Relaxed structures: Fm-3m Pt(111) on P63/mmc WB2(0001)

9 cells of Pt(111) on 7 of WB2(0001), with [01-1] along [5-4-10]; the film is strained by −4.7% and −4.7% in the plane and +6.3% along its normal. The learned potential PET-MAD placed the film on the substrate, for up to three pairs of terminations. DFT then relaxed up to 6 Å on each side of the interface, with the rest of the substrate held and the rest of the film rigid, and the same atoms of each slab alone.

The interface (B56Pt54W28), relaxed in r2SCAN+rVV10:
138
Lattice="-1.5029 7.8094 0 -6.0117 -5.2063 0 0 0 40.32" pbc="T T F"
B -6.011 -3.473 6.742
B -4.508 -0.87 6.742
B -1.502 -0.87 6.742
B -6.011 1.734 6.742
B -3.005 1.734 6.742
B -4.508 4.337 6.742
B -1.502 4.337 6.742
B -4.507 -2.605 6.755
B -6.01 -0.002 6.755
B -3.004 -0.002 6.755
B -7.513 2.602 6.755
B -4.507 2.602 6.755
B -1.501 2.602 6.755
B -3.004 5.205 6.755
W -6.009 -1.734 8.321
W -3.003 -1.734 8.321
W -4.506 0.869 8.321
W -1.5 0.869 8.321
W -6.009 3.472 8.321
W -3.003 3.472 8.321
W -1.5 6.075 8.321
B -6.011 -3.472 9.909
B -4.508 -0.869 9.909
B -1.503 -0.869 9.909
B -6.011 1.735 9.909
B -3.006 1.735 9.909
B -4.508 4.338 9.909
B -1.503 4.338 9.909
B -6.012 -1.738 10.559
B -3.006 -1.738 10.559
B -4.509 0.865 10.559
B -1.503 0.865 10.559
B -6.012 3.468 10.559
B -3.006 3.468 10.559
B -1.503 6.071 10.559
W -6.012 -3.471 12.12
W -4.509 -0.868 12.12
W -1.503 -0.868 12.12
W -6.012 1.735 12.12
W -3.006 1.735 12.12
W -4.509 4.339 12.12
W -1.503 4.339 12.12
B -4.509 -2.603 13.713
B -6.012 -1.735 13.713
B -3.006 -1.735 13.713
B -6.012 0 13.713
B -3.006 0 13.713
B 0 0 13.713
B -4.509 0.868 13.713
B -1.503 0.868 13.713
B -4.509 2.603 13.713
B -1.503 2.603 13.713
B -6.012 3.471 13.713
B -3.006 3.471 13.713
B -3.006 5.206 13.713
B -1.503 6.074 13.713
W -6.022 -3.477 15.304
W -4.52 -0.871 15.313
W -1.496 -0.872 15.31
W -6.012 1.732 15.302
W -3.006 1.737 15.314
W -4.51 4.343 15.298
W -1.507 4.337 15.303
B -6.033 -1.753 16.919
B -3.024 -1.733 16.909
B -4.512 0.878 16.916
B -1.503 0.855 16.921
B -6.021 3.477 16.91
B -3.017 3.482 16.907
B -1.491 6.07 16.911
B -1.494 -0.894 17.545
B -6.004 1.752 17.545
B -1.512 4.336 17.533
B -4.525 4.353 17.539
B -6.015 -3.491 17.556
B -4.544 -0.869 17.561
B -2.996 1.75 17.555
W -6.125 -1.821 19.086
W -3.044 -1.652 19.065
W -1.53 0.774 19.094
W -4.465 0.908 19.084
W -5.993 3.484 19.061
W -3.048 3.55 19.076
W -1.4 6.023 19.085
Pt -1.627 4.262 21.241
Pt -3.174 -0.054 21.296
Pt -4.144 5.029 21.335
Pt -5.074 -1.806 21.43
Pt -5.74 0.818 21.371
Pt -3.672 2.469 21.402
Pt -2.242 6.901 21.365
Pt -1.096 1.705 21.474
Pt -6.18 3.376 21.61
Pt -3.404 -1.474 23.83
Pt -5.919 -0.602 23.849
Pt -2.415 5.473 23.778
Pt -1.414 0.272 23.881
Pt -3.918 1.118 23.862
Pt -1.924 2.885 23.854
Pt -4.421 3.729 23.897
Pt -5.423 -3.189 23.965
Pt -6.431 1.984 23.955
Pt -3.788 -0.266 26.312
Pt -6.296 0.596 26.329
Pt -1.787 1.478 26.333
Pt -4.287 2.336 26.334
Pt -2.292 4.081 26.303
Pt -4.792 4.945 26.321
Pt -2.791 6.679 26.294
Pt -5.796 -1.993 26.35
Pt -6.795 3.206 26.365
Pt -5.675 -3.472 28.77
Pt -3.671 -1.737 28.77
Pt -6.175 -0.869 28.77
Pt -1.667 -0.001 28.77
Pt -4.171 0.866 28.77
Pt -6.676 1.734 28.77
Pt -2.168 2.602 28.77
Pt -4.673 3.469 28.77
Pt -2.669 5.205 28.77
Pt -4.168 -3.186 31.174
Pt -2.164 -1.451 31.174
Pt -4.669 -0.583 31.174
Pt -0.16 0.284 31.174
Pt -2.665 1.152 31.174
Pt -5.17 2.02 31.174
Pt -0.661 2.888 31.174
Pt -3.166 3.755 31.174
Pt -1.162 5.491 31.174
Pt -5.172 -2.031 33.634
Pt -3.168 -0.295 33.634
Pt -5.673 0.572 33.634
Pt -1.164 1.44 33.634
Pt -3.669 2.308 33.634
Pt -6.174 3.175 33.634
Pt -1.665 4.043 33.634
Pt -4.17 4.911 33.634
Pt -2.166 6.646 33.634

The strained slab of Fm-3m Pt(111) alone (Pt54), relaxed in r2SCAN+rVV10:
54
Lattice="-1.5029 7.8094 0 -6.0117 -5.2063 0 0 0 25.6" pbc="T T F"
Pt -5.458 -3.276 6.569
Pt -3.454 -1.541 6.569
Pt -5.959 -0.673 6.569
Pt -1.45 0.195 6.569
Pt -3.955 1.062 6.569
Pt -6.46 1.93 6.569
Pt -1.952 2.798 6.569
Pt -4.456 3.665 6.569
Pt -2.453 5.401 6.569
Pt -5.605 -3.183 9.167
Pt -3.601 -1.448 9.167
Pt -6.106 -0.58 9.167
Pt -1.597 0.288 9.167
Pt -4.102 1.156 9.167
Pt -6.607 2.023 9.167
Pt -2.098 2.891 9.167
Pt -4.603 3.759 9.167
Pt -2.599 5.494 9.167
Pt -5.442 -4.571 11.592
Pt -3.438 -2.836 11.592
Pt -5.943 -1.968 11.592
Pt -1.435 -1.1 11.592
Pt -3.94 -0.233 11.592
Pt -6.444 0.635 11.592
Pt -1.936 1.503 11.592
Pt -4.44 2.37 11.592
Pt -2.437 4.106 11.592
Pt -5.866 -3.338 14.023
Pt -3.862 -1.603 14.023
Pt -6.367 -0.735 14.023
Pt -1.858 0.132 14.023
Pt -4.363 1 14.023
Pt -6.868 1.868 14.023
Pt -2.359 2.736 14.023
Pt -4.864 3.603 14.023
Pt -2.86 5.339 14.023
Pt -4.359 -3.052 16.428
Pt -2.356 -1.317 16.428
Pt -4.861 -0.449 16.428
Pt -0.352 0.418 16.428
Pt -2.857 1.286 16.428
Pt -5.361 2.154 16.428
Pt -0.853 3.022 16.428
Pt -3.357 3.889 16.428
Pt -1.354 5.625 16.428
Pt -5.364 -1.897 18.887
Pt -3.36 -0.161 18.887
Pt -5.865 0.706 18.887
Pt -1.356 1.574 18.887
Pt -3.861 2.442 18.887
Pt -6.366 3.31 18.887
Pt -1.857 4.177 18.887
Pt -4.362 5.045 18.887
Pt -2.358 6.78 18.887
